Relaxed structures: amorphous Be2Ga2O5 on GaN

The learned potential PET-MAD made the insulator by melting and quenching. DFT then relaxed each cell, the stacks only partly.

A periodic stack with two interfaces, and hydrogen caps where the channel is cut (Be32Ga152H18N120O89), relaxed in r2SCAN:
411
Lattice="9.5674 5.5237 0 -9.5674 5.5237 0 0 0 45.7979" pbc="T T T"
Ga -1.575 2.745 0.019
Ga 3.157 5.598 0.041
Ga -1.649 8.306 0.043
Ga 1.552 8.306 0.014
Ga 1.591 2.862 0.061
Ga -9.537 5.529 0.07
Ga 4.745 8.279 0.083
N -3.194 1.847 0.602
N 3.166 1.856 0.596
N -4.806 4.622 0.625
N -1.635 4.614 0.618
N 4.777 4.636 0.572
N 7.969 4.627 0.649
N -3.236 7.359 0.631
N -0.05 7.387 0.631
N 0.038 1.853 0.674
N -7.95 4.606 0.677
N 1.566 4.691 0.708
N 3.155 7.4 0.712
Ga 0.008 1.842 2.609
Ga 3.187 1.841 2.575
Ga -7.965 4.601 2.607
Ga -4.787 4.61 2.589
Ga -1.601 4.607 2.579
Ga 1.59 4.62 2.621
Ga 4.787 4.61 2.558
Ga 7.97 4.609 2.592
Ga -3.197 7.362 2.589
Ga -0.004 7.365 2.588
Ga 3.181 7.368 2.624
Ga 6.381 7.36 2.577
N 0 0 3.237
N -4.784 2.762 3.237
N -1.595 2.762 3.237
N 1.595 2.762 3.237
N 4.784 2.762 3.237
N -6.378 5.524 3.237
N -3.189 5.524 3.237
N 0 5.524 3.237
N 3.189 5.524 3.237
N 6.378 5.524 3.237
N -1.595 8.286 3.237
N 1.595 8.286 3.237
Ga 0 0 5.194
Ga -4.784 2.762 5.194
Ga -1.595 2.762 5.194
Ga 1.595 2.762 5.194
Ga 4.784 2.762 5.194
Ga -6.378 5.524 5.194
Ga -3.189 5.524 5.194
Ga 0 5.524 5.194
Ga 3.189 5.524 5.194
Ga 6.378 5.524 5.194
Ga -1.595 8.286 5.194
Ga 1.595 8.286 5.194
N -3.189 1.841 5.835
N 0 1.841 5.835
N 3.189 1.841 5.835
N -7.973 4.603 5.835
N -4.784 4.603 5.835
N -1.595 4.603 5.835
N 1.595 4.603 5.835
N 4.784 4.603 5.835
N 7.973 4.603 5.835
N -3.189 7.365 5.835
N 0 7.365 5.835
N 3.189 7.365 5.835
Ga -3.189 1.841 7.792
Ga 0 1.841 7.792
Ga 3.189 1.841 7.792
Ga -7.973 4.603 7.792
Ga -4.784 4.603 7.792
Ga -1.595 4.603 7.792
Ga 1.595 4.603 7.792
Ga 4.784 4.603 7.792
Ga 7.973 4.603 7.792
Ga -3.189 7.365 7.792
Ga 0 7.365 7.792
Ga 3.189 7.365 7.792
N 0 0 8.432
N -4.784 2.762 8.432
N -1.595 2.762 8.432
N 1.595 2.762 8.432
N 4.784 2.762 8.432
N -6.378 5.524 8.432
N -3.189 5.524 8.432
N 0 5.524 8.432
N 3.189 5.524 8.432
N 6.378 5.524 8.432
N -1.595 8.286 8.432
N 1.595 8.286 8.432
Ga 0 0 10.389
Ga -4.784 2.762 10.389
Ga -1.595 2.762 10.389
Ga 1.595 2.762 10.389
Ga 4.784 2.762 10.389
Ga -6.378 5.524 10.389
Ga -3.189 5.524 10.389
Ga 0 5.524 10.389
Ga 3.189 5.524 10.389
Ga 6.378 5.524 10.389
Ga -1.595 8.286 10.389
Ga 1.595 8.286 10.389
N -3.189 1.841 11.029
N 0 1.841 11.029
N 3.189 1.841 11.029
N -7.973 4.603 11.029
N -4.784 4.603 11.029
N -1.595 4.603 11.029
N 1.595 4.603 11.029
N 4.784 4.603 11.029
N 7.973 4.603 11.029
N -3.189 7.365 11.029
N 0 7.365 11.029
N 3.189 7.365 11.029
H -3.189 1.841 12.049
H 0 1.841 12.049
H 3.189 1.841 12.049
H -7.973 4.603 12.049
H -1.595 4.603 12.049
H 4.784 4.603 12.049
H -3.189 7.365 12.049
H 0 7.365 12.049
H 3.189 7.365 12.049
H -3.189 1.841 16.009
H 0 1.841 16.009
H 3.189 1.841 16.009
H -7.973 4.603 16.009
H -1.595 4.603 16.009
H 4.784 4.603 16.009
H -3.189 7.365 16.009
H 0 7.365 16.009
H 3.189 7.365 16.009
N -3.189 1.841 17.029
N 0 1.841 17.029
N 3.189 1.841 17.029
N -7.973 4.603 17.029
N -4.784 4.603 17.029
N -1.595 4.603 17.029
N 1.595 4.603 17.029
N 4.784 4.603 17.029
N 7.973 4.603 17.029
N -3.189 7.365 17.029
N 0 7.365 17.029
N 3.189 7.365 17.029
Ga 0 0 17.669
Ga -4.784 2.762 17.669
Ga -1.595 2.762 17.669
Ga 1.595 2.762 17.669
Ga 4.784 2.762 17.669
Ga -6.378 5.524 17.669
Ga -3.189 5.524 17.669
Ga 0 5.524 17.669
Ga 3.189 5.524 17.669
Ga 6.378 5.524 17.669
Ga -1.595 8.286 17.669
Ga 1.595 8.286 17.669
N 0 0 19.626
N -4.784 2.762 19.626
N -1.595 2.762 19.626
N 1.595 2.762 19.626
N 4.784 2.762 19.626
N -6.378 5.524 19.626
N -3.189 5.524 19.626
N 0 5.524 19.626
N 3.189 5.524 19.626
N 6.378 5.524 19.626
N -1.595 8.286 19.626
N 1.595 8.286 19.626
Ga -3.189 1.841 20.266
Ga 0 1.841 20.266
Ga 3.189 1.841 20.266
Ga -7.973 4.603 20.266
Ga -4.784 4.603 20.266
Ga -1.595 4.603 20.266
Ga 1.595 4.603 20.266
Ga 4.784 4.603 20.266
Ga 7.973 4.603 20.266
Ga -3.189 7.365 20.266
Ga 0 7.365 20.266
Ga 3.189 7.365 20.266
N -3.189 1.841 22.223
N 0 1.841 22.223
N 3.189 1.841 22.223
N -7.973 4.603 22.223
N -4.784 4.603 22.223
N -1.595 4.603 22.223
N 1.595 4.603 22.223
N 4.784 4.603 22.223
N 7.973 4.603 22.223
N -3.189 7.365 22.223
N 0 7.365 22.223
N 3.189 7.365 22.223
Ga 0 0 22.863
Ga -4.784 2.762 22.863
Ga -1.595 2.762 22.863
Ga 1.595 2.762 22.863
Ga 4.784 2.762 22.863
Ga -6.378 5.524 22.863
Ga -3.189 5.524 22.863
Ga 0 5.524 22.863
Ga 3.189 5.524 22.863
Ga 6.378 5.524 22.863
Ga -1.595 8.286 22.863
Ga 1.595 8.286 22.863
N 0 0 24.82
N -4.784 2.762 24.82
N -1.595 2.762 24.82
N 1.595 2.762 24.82
N 4.784 2.762 24.82
N -6.378 5.524 24.82
N -3.189 5.524 24.82
N 0 5.524 24.82
N 3.189 5.524 24.82
N 6.378 5.524 24.82
N -1.595 8.286 24.82
N 1.595 8.286 24.82
Ga 0 7.37 25.437
Ga -3.183 1.842 25.47
Ga 0.007 1.84 25.459
Ga 3.186 1.839 25.48
Ga -7.973 4.605 25.455
Ga -4.78 4.599 25.451
Ga -1.592 4.602 25.493
Ga 1.592 4.6 25.457
Ga 4.792 4.594 25.47
Ga 7.984 4.615 25.47
Ga -3.196 7.348 25.514
Ga 3.182 7.362 25.462
N -0.014 7.391 27.349
N -3.16 1.831 27.43
N 0.037 1.832 27.385
N -4.766 4.545 27.372
N -7.953 4.598 27.383
N 1.591 4.593 27.393
N 4.829 4.565 27.412
N 8.024 4.638 27.435
N -6.38 7.335 27.428
N 3.163 7.331 27.413
N -1.555 4.581 27.468
N -3.189 7.283 27.532
Ga -6.34 5.481 28.007
Ga 3.188 5.475 28.003
Ga 6.415 5.511 28.038
Ga 0.032 5.569 28.023
Ga 4.778 8.228 28.023
Ga -1.595 8.302 28.006
Ga 1.577 8.286 28.023
Ga -1.533 2.718 28.067
Ga 1.599 2.76 28.078
Ga -9.484 5.554 28.085
Ga -4.791 8.24 28.132
Ga -3.189 5.375 28.159
O -3.453 4.51 29.844
O -6.21 4.962 29.794
O 3.311 5.216 29.831
O 0.135 6.091 29.787
O -1.407 8.522 29.837
O 1.23 8.507 29.841
O 0.508 0.348 29.928
O -1.205 2.511 29.893
O 4.379 2.707 29.913
O 1.544 2.938 29.926
O 6.411 5.517 29.941
O 4.634 7.953 29.878
Be -0.06 7.648 30.296
Be 3.002 3.601 30.4
Be -4.983 4.059 30.372
Be 0.316 1.953 30.512
Ga 4.695 6.205 30.55
Ga -7.829 4.602 30.611
Ga -2.005 9.856 30.944
Ga -2.356 3.476 30.965
Be 0.343 5.285 31.05
O -3.238 6.714 31.609
O -1.059 4.683 31.673
Ga -4.588 8.132 31.715
O 3.391 3.608 31.914
O -0.292 7.472 31.872
O -5.123 4.118 31.95
O 6.241 3.941 32.143
O 0.118 2.03 32.171
O 1.264 4.984 32.258
O -0.704 10.25 32.306
O 4.534 6.392 32.382
O 1.895 9.621 32.391
O -3.068 2.754 32.514
Ga -1.657 6.336 32.489
Ga -4.34 5.587 32.687
Be 4.872 8.186 32.716
Ga 0.345 8.79 32.932
Ga 0.071 3.734 32.968
Ga 2.992 4.834 33.175
O -5.249 7.059 33.242
Ga -0.731 0.829 33.349
Ga 5.846 5.309 33.373
Be -6.601 3.958 33.566
O -2.96 5.076 33.736
Be -2.663 3.471 33.974
O 3.966 8.383 34.003
O 7.236 6.08 34.137
O -0.847 6.163 34.153
O -1.063 3.25 34.334
O 4.535 4.402 34.257
O 0.962 8.098 34.552
O 1.926 4.93 34.731
Ga -4.816 8.12 34.837
O -7.153 4.726 34.909
Be -2.311 6.051 34.861
O -2.998 7.514 34.897
O 0.24 1.009 35.008
Ga 0.714 6.29 35.065
O -3.433 3.1 35.332
O 2.931 2.429 35.377
Be 4.613 8.273 35.413
Be 1.623 9.061 35.537
Ga -7.546 6.403 35.571
Be 2.219 3.772 35.898
Ga -0.595 2.427 35.951
O -2.185 5.372 36.252
Be -2.816 8.076 36.331
Be -3.099 4.161 36.375
O 5.388 3.15 36.637
O 0.781 3.414 36.609
O 3.706 7.989 36.654
O 0.423 6.157 36.892
O 1.247 9.145 37.021
O -5.343 5.412 37.152
Be -1.178 6.104 37.19
O -1.552 7.888 37.237
O 2.901 4.436 37.257
O -7.871 6.252 37.493
O -1.166 1.817 37.699
Ga -6.821 4.555 37.673
O -3.513 3.761 37.794
Ga 1.197 4.779 37.876
Ga 4.335 3.582 38.015
Ga -0.233 8.921 38.041
Be -4.315 5.021 38.191
Be 0.162 1.03 38.394
Ga 3.83 7.618 38.389
Be 2.32 1.627 38.674
Ga -2.539 2.563 38.716
O -1.449 5.779 38.694
Be -1.819 7.251 38.914
O -0.276 10.597 38.928
O 3.697 2.162 39.083
O 5.203 4.611 39.305
O -3.214 7.752 39.278
O 3.033 9.069 39.254
O 3.127 6.209 39.416
O 1.036 1.825 39.496
O 5.456 7.317 39.466
O 0.59 4.468 39.583
Be -0.994 4.709 39.628
O -0.591 8.04 39.64
O -4.288 5.484 39.656
Be -4.538 6.995 39.75
Be 4.691 5.901 39.924
O -2.154 3.741 40.146
Ga 6.21 3.59 40.425
Be -3.577 4.429 40.455
Ga 0.245 10.315 40.652
Ga 1.225 3.107 40.828
Be 3.075 9.223 40.853
Be -0.519 7.57 41.131
O -7.538 4.817 41.245
Ga 2.591 6.189 41.184
Be 5.365 7.62 41.23
O -4.666 3.747 41.458
O 4.66 6.134 41.524
O -4.37 7.748 41.472
O 6.995 4.583 41.663
O -0.243 0.634 41.829
O 2.591 4.361 41.846
O 0.737 6.586 41.76
O -2.906 1.748 41.943
O -1.68 6.662 41.897
O 2.744 7.947 41.887
O 2.225 1.857 41.986
O -0.125 3.58 41.99
O -0.087 8.939 41.961
Ga -1.241 2.133 42.313
Be 6.135 5.829 42.369
Ga 3.699 2.759 42.455
Be 1.201 8.064 42.521
Be -0.455 5.95 42.584
Ga -7.988 5.814 42.783
Ga -3.121 7.261 42.986
Ga -1.329 9.965 43.142
Ga -4.905 4.411 43.214
Be 2.26 4.683 43.401
Be 3.089 7.521 43.549
Be 0.079 3.753 43.584
O -6.4 5.419 43.85
O 6.748 5.517 43.885
O -3.537 5.561 43.853
O -4.747 8.199 43.908
O -0.146 5.312 43.95
O 3.019 5.877 43.985
O 1.669 8.12 44.014
O -1.902 8.344 44.003
O 4.427 8.306 44.048
O -1.067 2.744 44.07
O 1.633 3.429 44.084
O 0.213 10.744 44.058
Ga 6.401 5.536 45.686
Ga 4.757 2.783 45.76
Ga -6.406 5.526 45.764
Ga -3.226 5.526 45.773
Ga -0.037 5.56 45.787

A periodic stack with two interfaces, and hydrogen caps where the channel is cut (Be32Ga152H18N120O89), relaxed in r2SCAN:
411
Lattice="9.5674 5.5237 0 -9.5674 5.5237 0 0 0 46.4119" pbc="T T T"
Ga -6.425 5.454 0.049
Ga -0.045 5.523 0.017
Ga -1.619 8.267 0.021
Ga -0.045 0.05 0.071
Ga 1.617 2.773 0.096
Ga 4.769 2.787 0.104
Ga -1.621 2.759 0.153
N -4.791 4.59 0.623
N -1.665 4.634 0.611
N 1.572 4.622 0.646
N 7.943 4.611 0.616
N 4.727 4.669 0.613
N -6.38 7.317 0.649
N 6.344 7.316 0.622
N 3.172 7.428 0.589
N 0.006 1.878 0.709
N -3.222 7.364 0.696
N -0.022 7.364 0.659
N 1.527 10.126 0.668
Ga 0.004 1.844 2.636
Ga -4.777 4.598 2.578
Ga -1.606 4.618 2.587
Ga 1.596 4.613 2.592
Ga 4.777 4.627 2.567
Ga 7.961 4.605 2.574
Ga 6.362 7.346 2.575
Ga -6.374 7.355 2.608
Ga -3.191 7.359 2.613
Ga -0.002 7.37 2.594
Ga 3.19 7.376 2.556
Ga 1.585 10.121 2.608
N 0 0 3.237
N -4.784 2.762 3.237
N -1.595 2.762 3.237
N 1.595 2.762 3.237
N 4.784 2.762 3.237
N -6.378 5.524 3.237
N -3.189 5.524 3.237
N 0 5.524 3.237
N 3.189 5.524 3.237
N 6.378 5.524 3.237
N -1.595 8.286 3.237
N 1.595 8.286 3.237
Ga 0 0 5.194
Ga -4.784 2.762 5.194
Ga -1.595 2.762 5.194
Ga 1.595 2.762 5.194
Ga 4.784 2.762 5.194
Ga -6.378 5.524 5.194
Ga -3.189 5.524 5.194
Ga 0 5.524 5.194
Ga 3.189 5.524 5.194
Ga 6.378 5.524 5.194
Ga -1.595 8.286 5.194
Ga 1.595 8.286 5.194
N -3.189 1.841 5.834
N 0 1.841 5.834
N 3.189 1.841 5.834
N -7.973 4.603 5.834
N -4.784 4.603 5.834
N -1.595 4.603 5.834
N 1.595 4.603 5.834
N 4.784 4.603 5.834
N 7.973 4.603 5.834
N -3.189 7.365 5.834
N 0 7.365 5.834
N 3.189 7.365 5.834
Ga -3.189 1.841 7.792
Ga 0 1.841 7.792
Ga 3.189 1.841 7.792
Ga -7.973 4.603 7.792
Ga -4.784 4.603 7.792
Ga -1.595 4.603 7.792
Ga 1.595 4.603 7.792
Ga 4.784 4.603 7.792
Ga 7.973 4.603 7.792
Ga -3.189 7.365 7.792
Ga 0 7.365 7.792
Ga 3.189 7.365 7.792
N 0 0 8.432
N -4.784 2.762 8.432
N -1.595 2.762 8.432
N 1.595 2.762 8.432
N 4.784 2.762 8.432
N -6.378 5.524 8.432
N -3.189 5.524 8.432
N 0 5.524 8.432
N 3.189 5.524 8.432
N 6.378 5.524 8.432
N -1.595 8.286 8.432
N 1.595 8.286 8.432
Ga 0 0 10.389
Ga -4.784 2.762 10.389
Ga -1.595 2.762 10.389
Ga 1.595 2.762 10.389
Ga 4.784 2.762 10.389
Ga -6.378 5.524 10.389
Ga -3.189 5.524 10.389
Ga 0 5.524 10.389
Ga 3.189 5.524 10.389
Ga 6.378 5.524 10.389
Ga -1.595 8.286 10.389
Ga 1.595 8.286 10.389
N -3.189 1.841 11.029
N 0 1.841 11.029
N 3.189 1.841 11.029
N -7.973 4.603 11.029
N -4.784 4.603 11.029
N -1.595 4.603 11.029
N 1.595 4.603 11.029
N 4.784 4.603 11.029
N 7.973 4.603 11.029
N -3.189 7.365 11.029
N 0 7.365 11.029
N 3.189 7.365 11.029
H -3.189 1.841 12.049
H 0 1.841 12.049
H 3.189 1.841 12.049
H -7.973 4.603 12.049
H -1.595 4.603 12.049
H 4.784 4.603 12.049
H -3.189 7.365 12.049
H 0 7.365 12.049
H 3.189 7.365 12.049
H -3.189 1.841 16.009
H 0 1.841 16.009
H 3.189 1.841 16.009
H -7.973 4.603 16.009
H -1.595 4.603 16.009
H 4.784 4.603 16.009
H -3.189 7.365 16.009
H 0 7.365 16.009
H 3.189 7.365 16.009
N -3.189 1.841 17.029
N 0 1.841 17.029
N 3.189 1.841 17.029
N -7.973 4.603 17.029
N -4.784 4.603 17.029
N -1.595 4.603 17.029
N 1.595 4.603 17.029
N 4.784 4.603 17.029
N 7.973 4.603 17.029
N -3.189 7.365 17.029
N 0 7.365 17.029
N 3.189 7.365 17.029
Ga 0 0 17.669
Ga -4.784 2.762 17.669
Ga -1.595 2.762 17.669
Ga 1.595 2.762 17.669
Ga 4.784 2.762 17.669
Ga -6.378 5.524 17.669
Ga -3.189 5.524 17.669
Ga 0 5.524 17.669
Ga 3.189 5.524 17.669
Ga 6.378 5.524 17.669
Ga -1.595 8.286 17.669
Ga 1.595 8.286 17.669
N 0 0 19.626
N -4.784 2.762 19.626
N -1.595 2.762 19.626
N 1.595 2.762 19.626
N 4.784 2.762 19.626
N -6.378 5.524 19.626
N -3.189 5.524 19.626
N 0 5.524 19.626
N 3.189 5.524 19.626
N 6.378 5.524 19.626
N -1.595 8.286 19.626
N 1.595 8.286 19.626
Ga -3.189 1.841 20.266
Ga 0 1.841 20.266
Ga 3.189 1.841 20.266
Ga -7.973 4.603 20.266
Ga -4.784 4.603 20.266
Ga -1.595 4.603 20.266
Ga 1.595 4.603 20.266
Ga 4.784 4.603 20.266
Ga 7.973 4.603 20.266
Ga -3.189 7.365 20.266
Ga 0 7.365 20.266
Ga 3.189 7.365 20.266
N -3.189 1.841 22.223
N 0 1.841 22.223
N 3.189 1.841 22.223
N -7.973 4.603 22.223
N -4.784 4.603 22.223
N -1.595 4.603 22.223
N 1.595 4.603 22.223
N 4.784 4.603 22.223
N 7.973 4.603 22.223
N -3.189 7.365 22.223
N 0 7.365 22.223
N 3.189 7.365 22.223
Ga 0 0 22.863
Ga -4.784 2.762 22.863
Ga -1.595 2.762 22.863
Ga 1.595 2.762 22.863
Ga 4.784 2.762 22.863
Ga -6.378 5.524 22.863
Ga -3.189 5.524 22.863
Ga 0 5.524 22.863
Ga 3.189 5.524 22.863
Ga 6.378 5.524 22.863
Ga -1.595 8.286 22.863
Ga 1.595 8.286 22.863
N 0 0 24.82
N -4.784 2.762 24.82
N -1.595 2.762 24.82
N 1.595 2.762 24.82
N 4.784 2.762 24.82
N -6.378 5.524 24.82
N -3.189 5.524 24.82
N 0 5.524 24.82
N 3.189 5.524 24.82
N 6.378 5.524 24.82
N -1.595 8.286 24.82
N 1.595 8.286 24.82
Ga 3.195 1.846 25.444
Ga 1.595 4.607 25.443
Ga 3.197 7.368 25.432
Ga -3.189 1.843 25.475
Ga -0.014 1.821 25.455
Ga -7.965 4.609 25.452
Ga -4.78 4.619 25.487
Ga -1.6 4.605 25.468
Ga 4.786 4.598 25.46
Ga -3.18 7.369 25.511
Ga 0.009 7.36 25.487
Ga -1.58 10.113 25.489
N -0.038 1.753 27.384
N 3.202 1.884 27.368
N -7.91 4.601 27.369
N -1.596 4.597 27.404
N 1.621 4.601 27.389
N 4.811 4.601 27.404
N -4.76 4.658 27.448
N 3.251 7.363 27.357
N 0.08 7.325 27.455
N -3.144 7.387 27.505
N 6.382 7.356 27.451
N -1.547 10.062 27.463
Ga 1.56 2.745 27.932
Ga -1.576 2.748 28.048
Ga -4.779 2.793 28.043
Ga 3.2 5.546 27.978
Ga 6.439 5.496 28.001
Ga 1.698 8.298 27.998
Ga -3.155 5.538 28.143
Ga 0.025 5.451 28.062
Ga -6.373 5.585 28.062
Ga -4.787 8.274 28.075
Ga 0.064 10.952 28.123
Ga -1.497 8.234 28.182
O 1.093 2.595 29.686
O 6.239 5.175 29.847
O 3.521 5.568 29.823
O -6.594 6.062 29.818
O 2.125 8.331 29.814
O -1.632 2.869 29.902
O -4.824 3.127 29.869
O 4.635 3.12 29.91
Be 4.782 4.648 29.947
O -0.021 4.994 29.889
O 0.253 10.335 29.861
O -2.904 5.694 29.99
O -0.987 7.852 30.003
Be 1.783 1.417 30.3
Be -0.1 3.393 30.461
Be 3.358 8.969 30.582
Ga -3.201 3.102 30.841
Ga -1.126 6.143 30.806
Ga 0.577 8.531 30.813
Be 3.885 2.654 31.192
Be -9.181 5.409 31.299
Ga 2.611 5.566 31.438
Ga 6.986 5.64 31.453
Be -6.523 5.776 31.542
O -0.893 0.679 31.692
O 1.531 0.934 31.727
O 2.787 3.624 31.725
Ga -3.705 5.943 31.747
O 1.01 6.717 31.686
O -6.506 4.245 31.848
O -5.282 6.848 31.919
O 6.092 7.137 31.863
O 0.119 3.23 32.049
O -3.574 4.197 32.198
O -1.976 6.341 32.41
O 0.479 9.6 32.394
Be 0.013 1.732 32.494
Be 1.462 3.722 32.565
O 4.028 5.917 32.629
O 7.075 4.478 32.895
Be 4.969 7.133 32.891
Be 2.134 9.566 33.198
O 1.757 4.933 33.523
Ga 1.102 6.745 33.606
Ga -0.746 10.489 33.588
Be -3.864 3.9 33.789
O 2.245 8.11 33.829
O -0.115 1.138 33.975
O 4.888 8.059 34.052
Ga 3.507 5.063 34.211
O -4.64 5.25 34.157
O -7.374 5.203 34.384
Ga -2.04 5.897 34.446
O -3.236 7.366 34.412
Be -4.63 6.734 34.453
Ga -3.036 9.163 34.475
O -2.473 4.128 34.658
O -0.297 6.442 34.69
Be 3.504 7.852 34.85
O 4.789 4 34.962
Ga 1.303 1.136 35.174
O -1.39 9.692 35.178
O 3.175 6.338 35.455
O -5.727 7.03 35.503
Ga -5.844 5.068 35.557
O 1.698 2.842 35.765
Be -2.387 3.368 35.977
O 3.423 8.842 36.117
O -1.102 2.705 36.54
O 0.67 8.27 36.518
Ga 4.12 2.98 36.555
O -1.929 6.129 36.632
Ga -0.189 6.68 36.589
O -8.818 5.717 36.691
Ga -0.455 9.832 36.845
O -3.397 2.589 36.983
Ga 0.51 3.418 36.999
Be 2.122 8.567 37.096
Be -2.123 1.684 37.189
O -4.706 5.149 37.172
Ga 2.828 5.832 37.212
O 0.931 5.321 37.279
O 3.584 4.293 37.639
O 7.654 5.754 37.564
Ga -4.904 3.342 37.712
O -3.977 8.082 37.696
Ga -3.386 6.3 37.773
Be -7.832 5.595 37.885
O 2.843 7.415 38.058
O 2.191 9.738 38.162
O 2.098 1.386 38.562
O -0.691 9.135 38.578
O 0.246 3.504 38.876
Be 5.381 3.268 39.145
Be 0.692 5.073 39.058
Ga 7.784 4.984 39.205
Be 2.65 8.679 39.219
O -5.3 3.349 39.547
O -3.195 5.887 39.544
O -0.168 6.335 39.477
Be -6.275 6.917 39.601
Ga 0.661 1.92 39.688
Be -0.073 8.139 39.735
O 4.135 2.708 39.862
O 6.368 4.159 40.01
O 2.057 5.137 39.993
O -0.492 0.554 40.147
O 1.498 8.292 40.252
Ga -1.75 6.429 40.438
O -6.178 5.686 40.495
Be -5.242 4.512 40.562
Ga 2.909 3.696 40.76
Ga 1.964 6.718 40.949
O -1.228 8.148 40.895
O 1.85 2.161 41.08
Be -2.383 9.123 41.429
Be 9.275 5.383 41.542
Be -7.087 6.272 41.641
O -4.876 4.098 42.102
O 3.529 6.755 42.074
O 7.945 4.924 42.165
O -8.41 5.35 42.199
O -1.738 5.748 42.241
O -0.157 3.187 42.519
O 3.238 4.193 42.519
O 1.205 6.099 42.561
Ga 4.832 7.858 42.576
O -3.306 8.422 42.57
O 6.545 7.185 42.693
Ga -0.228 4.917 42.933
O -6.068 6.672 42.851
Be 6.982 5.717 43.039
Be 2.902 5.629 43.056
Ga -2.478 6.982 43.394
Ga -5.095 5.257 43.523
Ga 3.333 2.767 43.637
Ga 1.348 10.061 43.827
Ga 0.109 2.047 43.885
Be -2.865 2.402 44.034
Be -3.357 9.102 44.048
Be 1.222 6.702 44.099
O 6.4 5.16 44.414
O -4.314 2.797 44.506
O -3.556 5.762 44.462
O 1.206 8.318 44.509
O 0.195 0.28 44.636
O 1.709 2.695 44.648
O -0.084 5.793 44.611
O 2.66 5.964 44.578
O -1.524 2.532 44.742
O 4.787 3.014 44.71
O -6.518 4.835 44.68
O -2.027 8.24 44.668
Ga -4.778 2.765 46.324
Ga 6.352 5.485 46.267
Ga 3.124 5.586 46.321
Ga -3.265 5.574 46.355
Ga 1.54 8.305 46.389
